Relaxed point defects in Sr3AlGaAs4 (C2)

Each is one defect in a periodic cell, named by the atoms that it adds and removes. Nearby atoms may have rearranged, and its site needn't be the most stable one. Unless it was free, the lattice is the bulk crystal's, which may come from another functional.

One As vacancy (Al6As23Ga6Sr18, charge +3), relaxed in r2SCAN+rVV10:
53
Lattice="0 10.4625 0 -6.7743 5.2313 6.7826 13.4774 0 6.8179" pbc="T T T"
As -1.549 1.874 1.595
As 1.569 8.603 1.751
Sr 1.538 1.327 2.044
As 2.186 4.293 2.123
Ga 3.837 8.779 2.475
Sr 0.057 6.221 3.387
Sr 6.915 1.054 3.525
Ga 2.74 3.981 4.496
Ga -4.021 9.247 4.516
As 4.626 9.726 4.482
As -2.141 4.412 4.729
Sr -1.703 11.813 4.81
As 5.158 3.367 4.862
Sr 5.124 6.557 4.965
As -1.569 8.6 5.03
Al -2.92 6.618 5.143
Sr -5.175 14.349 5.232
As -5.244 7.088 5.261
As 8.295 7.079 5.334
As 1.494 12.323 5.255
Sr 8.375 3.892 5.421
Sr 1.649 9.141 5.476
As 2.118 6.111 5.609
As -4.664 11.352 5.56
Al 3.893 11.817 5.62
As 8.913 0.881 5.695
Al 10.705 6.52 5.684
Sr 0.066 4.138 6.812
Sr 13.442 4.204 6.802
Sr 6.757 9.445 6.805
As 4.568 11.315 7.916
Al -4.003 11.682 7.853
As 11.351 6.125 8.044
Al 2.76 6.515 7.953
Al 9.519 11.778 8.034
Sr 11.811 9.13 8.166
Sr 5.099 3.862 8.265
As 5.156 7.08 8.283
Sr -1.615 9.17 8.314
As -1.577 12.244 8.329
As 8.308 3.403 8.709
Sr 8.341 6.589 8.696
As 1.518 8.594 8.667
Sr 1.681 11.793 8.915
As 2.129 4.365 9.001
Ga 3.956 9.189 9.047
As 8.895 9.592 8.988
Ga 10.708 3.994 9.112
Sr 6.674 11.443 10.178
As 4.525 9.599 11.414
Ga 2.732 14.428 11.372
Sr 5.024 6.578 11.536
As 5.138 13.827 11.713

One As vacancy (Al6As23Ga6Sr18, charge -3), relaxed in r2SCAN+rVV10:
53
Lattice="0 10.4625 0 -6.7743 5.2313 6.7826 13.4774 0 6.8179" pbc="T T T"
Sr -1.511 9.151 1.574
As 1.622 8.576 1.798
Sr 1.733 1.361 2.119
As 2.232 4.411 2.092
Ga 4.031 9.185 2.267
Sr 6.644 0.985 3.447
Sr 0.105 6.158 3.438
Ga -3.986 9.189 4.438
Ga 2.523 3.811 4.633
As -2.175 4.342 4.637
As 4.456 9.665 4.648
Sr -1.653 11.779 4.723
Sr 4.992 6.572 4.768
As 5.12 3.401 4.879
As -1.575 8.573 4.921
Sr 8.315 3.843 5.317
As 8.294 7.044 5.33
Sr 1.52 9.18 5.35
Sr -5.159 14.351 5.319
As -4.599 11.366 5.474
As 8.857 0.847 5.583
Al -2.802 6.513 5.62
As 2.138 6.21 5.693
Al 10.713 6.507 5.741
Al 3.489 11.863 5.792
Sr 0.098 4.095 6.72
Sr -6.701 9.442 6.766
Sr 6.651 9.439 6.76
Al -3.919 11.749 7.811
As -2.096 6.088 7.905
Al 9.51 11.79 7.895
Al 2.762 6.565 7.995
As 4.635 11.326 8.023
Sr 5.049 3.87 8.086
As 11.389 6.117 8.061
As -1.466 12.296 8.226
As 11.911 1.864 8.274
Sr -1.596 9.122 8.314
As 5.186 7.054 8.392
As 8.276 3.406 8.636
Sr 8.381 6.585 8.76
As 1.574 8.619 8.761
As 8.911 9.599 8.89
Sr 1.684 11.776 8.875
As 2.128 4.359 8.995
Ga 10.713 3.964 9.08
Ga 4.006 9.214 9.12
Sr 6.711 11.46 10.188
Ga 2.72 14.386 11.335
As 4.557 9.586 11.498
Sr 5.053 6.555 11.656
As 5.148 13.821 11.835
As 8.265 7.079 12.033

One As vacancy (Al6As23Ga6Sr18, charge -1), relaxed in r2SCAN+rVV10:
53
Lattice="0 10.4625 0 -6.7743 5.2313 6.7826 13.4774 0 6.8179" pbc="T T T"
Sr 0.005 4.196 0.018
Sr 1.896 1.303 1.861
As 1.623 8.626 1.852
As 2.176 4.362 2.172
Sr 6.654 0.928 3.387
Sr -0.031 6.223 3.399
Ga 2.723 3.954 4.53
Ga -3.983 9.189 4.511
As -2.212 4.453 4.703
Sr 5.025 6.571 4.711
As 4.549 9.574 4.676
As -1.533 8.71 4.799
Sr -1.65 11.855 4.814
As 5.139 3.33 4.897
Sr 1.593 9.127 5.191
Sr 8.305 3.876 5.317
As -5.234 7.085 5.298
As 8.256 7.062 5.267
As 1.54 12.316 5.267
Sr -5.151 14.351 5.34
As 8.814 0.866 5.621
As 2.083 6.095 5.626
As -4.621 11.334 5.607
Al 10.657 6.521 5.683
Al 3.939 11.714 5.699
Al -2.729 6.656 5.913
Sr -0.106 4.209 6.828
Sr 6.696 9.385 6.819
Al -3.933 11.776 7.945
As 11.333 6.13 8.006
Al 2.746 6.51 7.951
As 4.575 11.337 8.039
Al 9.502 11.757 7.963
Sr -1.652 9.068 8.079
Sr 5.084 3.877 8.26
Sr 11.893 9.133 8.342
As -1.507 12.149 8.271
As 11.914 1.857 8.375
As 5.145 7.046 8.381
As 1.507 8.575 8.63
As 8.285 3.384 8.66
Sr 1.591 11.77 8.737
Sr 8.387 6.577 8.869
Ga -2.563 14.56 8.884
As 2.092 4.345 8.956
As 8.871 9.586 8.969
Ga 10.705 3.996 9.131
Ga 3.937 9.173 9.094
Sr 6.708 11.441 10.232
Ga 2.691 14.423 11.316
As 4.509 9.588 11.462
Sr 5.037 6.569 11.684
As 5.112 13.836 11.739

One Ga vacancy (Al6As24Ga5Sr18, charge -3), relaxed in r2SCAN+rVV10:
53
Lattice="0 10.4625 0 -6.7743 5.2313 6.7826 13.4774 0 6.8179" pbc="T T T"
As -1.567 1.865 1.568
As 1.577 8.629 1.809
Sr 1.65 1.334 1.918
As 2.129 4.364 2.102
Ga 3.995 9.205 2.291
Sr -0.054 6.281 3.339
Sr 6.844 0.971 3.475
Ga 2.728 3.984 4.454
Ga -3.972 9.169 4.527
As -2.115 4.373 4.646
As 4.562 9.595 4.648
Sr -1.662 11.79 4.795
As 5.125 3.371 4.936
Sr 5.126 6.559 4.942
As -1.558 8.595 4.996
As 1.531 12.306 5.174
As -5.2 7.045 5.255
Sr -5.143 14.321 5.251
Sr 1.595 9.144 5.367
Sr 8.334 3.823 5.512
As 2.104 6.155 5.471
As 8.152 6.848 5.478
Al 10.603 6.639 5.582
As -4.599 11.309 5.599
Al 3.925 11.759 5.643
As 8.837 0.897 5.729
Al -2.786 6.506 5.68
Sr 6.833 9.422 6.745
Sr 0.084 4.185 6.801
As 11.344 6.13 7.938
Al 2.685 6.474 7.853
Al -3.97 11.766 7.921
As -2.114 6.114 8.005
Sr 11.795 9.16 7.973
As 4.59 11.33 7.957
Al 9.468 11.826 7.973
As 5.116 7.089 8.249
Sr -1.618 9.131 8.316
Sr 5.047 3.876 8.387
As -1.566 12.309 8.36
As 1.522 8.634 8.594
Sr 8.36 6.588 8.707
As 8.3 3.441 8.811
As 2.152 4.431 8.992
Ga 3.933 9.191 9.031
As 8.916 9.608 9.009
Ga 10.722 4.017 9.106
Sr 1.712 11.916 9.122
Sr 6.701 11.426 10.225
Sr 4.777 6.429 11.426
As 4.49 9.602 11.401
As 5.312 13.768 11.689
Sr 6.652 9.381 13.521

One Al vacancy (Al5As24Ga6Sr18, charge -3), relaxed in r2SCAN+rVV10:
53
Lattice="0 10.4625 0 -6.7743 5.2313 6.7826 13.4774 0 6.8179" pbc="T T T"
Sr 0.041 4.132 0.057
As 1.566 8.596 1.827
As 2.154 4.346 2.232
Sr 1.723 1.317 2.269
Ga 4.027 9.138 2.282
Sr 6.62 1.006 3.477
Sr 0.034 6.248 3.472
Ga -4.025 9.217 4.475
Ga 2.84 3.806 4.632
As -2.23 4.398 4.636
As 4.565 9.603 4.56
As 5.312 3.603 4.731
Sr 5.062 6.643 4.653
As -1.595 8.63 4.932
Sr -1.687 11.838 4.885
Sr 8.316 3.902 5.216
As 8.326 7.074 5.273
As 1.344 12.365 5.324
Sr -5.175 14.361 5.355
Sr 1.808 9.236 5.505
As 8.866 0.878 5.616
As 2.164 6.085 5.642
Al -2.846 6.557 5.637
As -4.703 11.329 5.583
Al 10.712 6.505 5.731
Sr 6.64 9.423 6.743
Sr -0.021 4.228 6.786
Sr 5.02 3.78 7.866
As -2.193 6.109 7.946
As 4.581 11.267 7.94
Al -4.012 11.717 7.918
Al 9.496 11.762 7.944
Al 2.783 6.535 7.982
As 11.369 6.11 8.057
As -1.599 12.246 8.172
Sr -1.632 9.112 8.311
Sr 11.859 9.128 8.339
As 11.899 1.829 8.392
As 5.189 7.04 8.383
As 8.269 3.383 8.624
Sr 1.686 11.814 8.627
Sr 8.349 6.56 8.729
As 1.592 8.607 8.717
As 8.845 9.595 8.94
As 2.136 4.377 8.997
Ga 10.687 3.965 9.102
Ga 4.04 9.25 9.147
Sr 6.618 11.469 10.183
Ga 2.742 14.424 11.336
Sr 5.042 6.541 11.574
As 4.565 9.556 11.553
As 5.148 13.832 11.836
As 8.233 7.083 12.008

One interstitial Ga atom (Al6As24Ga7Sr18, charge +3), relaxed in r2SCAN+rVV10:
55
Lattice="0 10.4625 0 -6.7743 5.2313 6.7826 13.4774 0 6.8179" pbc="T T T"
As -1.544 1.837 1.636
As 1.446 8.544 1.755
Sr -1.72 9.289 1.768
Sr 1.701 1.288 2.158
As 2.11 4.329 2.198
Ga 4.056 9.177 2.173
Sr 6.736 0.957 3.415
Sr 0 6.241 3.464
Ga -4.135 9.171 4.463
Ga 2.722 3.957 4.554
As -2.111 4.429 4.645
As 4.434 9.58 4.562
Sr 5.045 6.574 4.815
As 5.155 3.356 4.881
As -1.706 8.702 4.998
Sr -1.679 11.874 4.967
Sr 8.361 3.849 5.236
As 8.288 7.054 5.3
As 1.507 12.311 5.341
Sr 1.533 9.113 5.502
As 2.122 6.105 5.647
Al 10.662 6.462 5.558
Al 3.909 11.756 5.622
As 8.887 0.861 5.653
Al -2.835 6.563 5.652
As -4.773 11.393 5.705
Sr 6.659 9.436 6.746
Sr 0.057 4.212 6.838
Sr -6.773 9.163 6.781
Ga -6.767 12.495 6.779
As 11.477 6.175 7.885
As 4.592 11.346 7.948
As -2.167 6.097 7.954
Al 2.797 6.536 7.981
Al -3.961 11.699 8.046
Al 9.533 11.805 7.962
Sr 5.177 3.888 8.06
As 5.199 7.084 8.266
Sr -1.658 9.086 8.34
As -1.584 12.281 8.303
As 8.41 3.484 8.593
Sr 8.384 6.643 8.652
As 1.554 8.602 8.698
Sr 1.661 11.808 8.789
As 2.279 4.348 9.04
Ga 3.984 9.195 9.036
As 8.807 9.654 8.951
Ga 10.83 3.957 9.13
Sr 6.688 11.456 10.137
Sr 5.008 6.515 11.445
As 4.584 9.563 11.403
Ga 2.654 14.406 11.424
Sr 8.424 4.035 11.807
As 5.292 13.763 11.847
As 8.243 7.057 11.975

One interstitial Al atom (Al7As24Ga6Sr18, charge +3), relaxed in r2SCAN+rVV10:
55
Lattice="0 10.4625 0 -6.7743 5.2313 6.7826 13.4774 0 6.8179" pbc="T T T"
As -1.551 1.838 1.647
As 1.413 8.545 1.709
Sr -1.737 9.301 1.796
Sr 1.692 1.282 2.172
As 2.103 4.328 2.198
Ga 4.041 9.17 2.179
Sr 6.735 0.955 3.413
Sr 0.007 6.248 3.481
Ga -4.135 9.185 4.464
Ga 2.721 3.957 4.554
As -2.104 4.43 4.644
As 4.434 9.578 4.562
Sr 5.051 6.575 4.816
As 5.156 3.357 4.878
As -1.704 8.702 5.004
Sr -1.694 11.871 4.978
Sr 8.369 3.848 5.234
As 8.306 7.053 5.301
As 1.504 12.312 5.346
Sr 1.535 9.117 5.514
As 8.899 0.856 5.644
As 2.128 6.107 5.649
Al 10.684 6.465 5.572
Al 3.908 11.756 5.619
Al -2.833 6.564 5.653
As -4.799 11.39 5.7
Sr 6.661 9.437 6.742
Sr 0.054 4.213 6.841
Sr -6.774 9.131 6.781
Al -6.767 12.481 6.781
As 11.507 6.174 7.894
As 4.588 11.347 7.945
As -2.18 6.091 7.958
Al 2.799 6.536 7.983
Al -3.981 11.697 8.035
Al 9.531 11.802 7.957
Sr 5.175 3.891 8.055
As 5.202 7.086 8.264
Sr -1.666 9.083 8.342
As -1.602 12.279 8.301
As 8.41 3.482 8.587
Sr 8.398 6.639 8.637
As 1.555 8.602 8.701
Sr 1.658 11.809 8.788
As 2.277 4.346 9.034
Ga 3.986 9.196 9.038
As 8.797 9.656 8.952
Ga 10.83 3.963 9.13
Sr 6.683 11.466 10.123
Sr 5.018 6.512 11.435
As 4.592 9.565 11.403
Ga 2.666 14.401 11.412
Sr 8.438 4.053 11.788
As 5.321 13.77 11.891
As 8.251 7.063 11.959

Sr in place of one Ga atom (Al6As24Ga5Sr19, charge -1), loosely relaxed in r2SCAN+rVV10:
54
Lattice="0 10.4625 0 -6.7743 5.2313 6.7826 13.4774 0 6.8179" pbc="T T T"
Sr 1.635 1.355 1.908
As 1.594 8.635 1.859
As 2.15 4.355 2.114
Ga 4 9.222 2.283
Sr -0.003 6.22 3.373
Ga 2.748 3.985 4.461
Ga -3.988 9.177 4.528
As -2.166 4.362 4.624
As 4.625 9.609 4.642
Sr 5.166 6.588 4.817
Sr -1.663 11.802 4.813
As 5.142 3.369 4.865
As -1.558 8.589 4.93
Sr 1.619 9.123 5.216
As 1.542 12.295 5.2
Sr 8.321 3.858 5.287
As -5.209 7.065 5.291
As 2.181 6.183 5.427
Sr -5.095 14.315 5.351
Al -2.801 6.516 5.645
As 8.151 6.739 5.626
As -4.584 11.309 5.598
Al 3.957 11.764 5.64
As 8.75 1.032 5.749
Al 10.688 6.422 5.799
Sr -0.037 4.266 6.672
Sr 6.668 9.46 6.91
Al 2.731 6.556 7.792
Al -3.984 11.764 7.931
As -2.15 6.129 7.977
As 4.547 11.403 8.024
Al 9.454 11.824 8.019
Sr 5.145 3.95 8.092
As 11.338 6.077 8.092
Sr -1.652 9.125 8.226
Sr 11.845 9.113 8.328
As -1.589 12.326 8.309
As 11.895 1.846 8.36
As 5.095 7.108 8.388
Sr 1.553 11.827 8.529
As 2.113 4.382 8.616
As 1.521 8.643 8.559
As 8.253 3.417 8.808
Sr 8.343 6.563 8.804
As 8.873 9.611 9.01
Ga 10.671 3.956 9.118
Ga 3.905 9.226 9.088
Sr 0.021 6.226 10.148
Sr 6.687 11.504 10.264
Sr 2.686 14.256 11.324
As 4.551 9.566 11.44
Sr 5.037 6.547 11.73
As 5.411 13.697 12.009
Sr 6.69 9.458 13.586

Al in place of one Sr atom (Al7As24Ga6Sr17, charge +1), relaxed in r2SCAN+rVV10:
54
Lattice="0 10.4625 0 -6.7743 5.2313 6.7826 13.4774 0 6.8179" pbc="T T T"
Sr 1.558 1.431 1.819
As 1.535 8.677 1.862
As 1.96 4.411 1.977
Ga 3.948 9.245 2.297
Sr -0.035 6.237 3.447
Ga 2.609 3.948 4.454
Ga -4.067 9.175 4.528
As -2.216 4.356 4.609
As 4.564 9.596 4.647
Sr -1.763 11.782 4.819
As 5.058 3.382 4.851
Sr 5.068 6.569 4.86
As -1.639 8.622 4.94
As 1.478 12.288 5.237
Sr 8.394 3.885 5.305
As -5.233 7.094 5.254
As 8.353 7.067 5.264
Sr 1.58 9.13 5.274
Sr -5.189 14.371 5.288
As 8.889 0.889 5.594
As 2.091 6.116 5.59
Al 10.744 6.596 5.631
Al 3.9 11.75 5.641
Al -2.84 6.519 5.653
As -4.904 11.246 5.704
Sr -0.052 4.189 6.797
Al 13.47 4.674 6.817
Sr 6.764 9.424 6.778
As 11.598 6.017 7.89
Al 2.797 6.526 7.944
Al 9.529 11.755 7.926
As -2.18 6.132 7.976
As 4.615 11.352 7.986
Al -4.055 11.842 7.962
As 11.925 1.855 8.325
Sr 5.112 3.901 8.267
Sr -1.702 9.126 8.26
Sr 11.882 9.143 8.281
As -1.661 12.301 8.322
As 5.217 7.058 8.353
As 8.335 3.398 8.625
As 1.64 8.624 8.707
Sr 1.636 11.801 8.724
Sr 8.451 6.552 8.766
As 2.129 4.359 8.932
Ga 10.757 3.94 9.049
As 8.904 9.587 8.974
Ga 4.089 9.184 9.123
Sr -0.043 6.233 10.182
Sr 6.718 11.46 10.152
Ga 2.754 14.467 11.276
As 4.725 9.632 11.613
As 5.168 13.885 11.712
Sr 5.141 6.651 11.765
